Relaxed crystal structures

CsCr5Se8 (C2/m), relaxed in r2SCAN:
{"group": "C2/m", "cell": {"a": 19.039, "b": 3.693, "c": 9.232, "beta": 104.75}, "sites": [["Cs", "2a", 0, 0, 0], ["Cr", "2d", 0, 0.5, 0.5], ["Cr", "4i", 0.1596, 0, 0.4813], ["Cr", "4i", 0.2048, 0, 0.8343], ["Se", "4i", 0.0757, 0, 0.6517], ["Se", "4i", 0.2609, 0, 0.3423], ["Se", "4i", 0.3279, 0, 0.0118], ["Se", "4i", 0.4121, 0, 0.6654]]}

KCrSe2 (R-3m), relaxed in r2SCAN:
{"group": "R-3m", "cell": {"a": 3.835, "c": 22.153}, "sites": [["K", "3a", 0, 0, 0], ["Cr", "3b", 0, 0, 0.5], ["Se", "6c", 0, 0, 0.227]]}

ZnCrSe2 (I-42d), relaxed in r2SCAN:
{"group": "I-42d", "cell": {"a": 5.801, "c": 11.182}, "sites": [["Zn", "4a", 0, 0, 0], ["Cr", "4b", 0, 0, 0.5], ["Se", "8d", 0.2421, 0.25, 0.125]]}

NaFeCr4Se8 (F-43m), relaxed in r2SCAN:
{"group": "F-43m", "cell": {"a": 10.694}, "sites": [["Na", "4a", 0, 0, 0], ["Fe", "4c", 0.25, 0.25, 0.25], ["Cr", "16e", 0.6276, 0.6276, 0.6276], ["Se", "16e", 0.3825, 0.3825, 0.3825], ["Se", "16e", 0.8589, 0.8589, 0.8589]]}

Na2Se (Fm-3m), no spin, relaxed in r2SCAN:
{"group": "Fm-3m", "cell": {"a": 6.781}, "sites": [["Se", "4a", 0, 0, 0], ["Na", "8c", 0.25, 0.25, 0.25]]}

LiFeCr4Se8 (F-43m), relaxed in r2SCAN:
{"group": "F-43m", "cell": {"a": 10.525}, "sites": [["Li", "4a", 0, 0, 0], ["Fe", "4c", 0.25, 0.25, 0.25], ["Cr", "16e", 0.6279, 0.6279, 0.6279], ["Se", "16e", 0.3826, 0.3826, 0.3826], ["Se", "16e", 0.8644, 0.8644, 0.8644]]}

KFeCr4Se8 (F-43m), relaxed in r2SCAN:
{"group": "F-43m", "cell": {"a": 10.909}, "sites": [["K", "4a", 0, 0, 0], ["Fe", "4c", 0.25, 0.25, 0.25], ["Cr", "16e", 0.6276, 0.6276, 0.6276], ["Se", "16e", 0.3822, 0.3822, 0.3822], ["Se", "16e", 0.8529, 0.8529, 0.8529]]}

CsFeCr4Se8 (C2/m), relaxed in r2SCAN:
{"group": "C2/m", "cell": {"a": 19.049, "b": 3.675, "c": 9.223, "beta": 104.21}, "sites": [["Cs", "2a", 0, 0, 0], ["Fe", "2d", 0, 0.5, 0.5], ["Cr", "4i", 0.1595, 0, 0.4871], ["Cr", "4i", 0.2065, 0, 0.8332], ["Se", "4i", 0.0759, 0, 0.6589], ["Se", "4i", 0.2603, 0, 0.344], ["Se", "4i", 0.3279, 0, 0.0132], ["Se", "4i", 0.4091, 0, 0.6657]]}
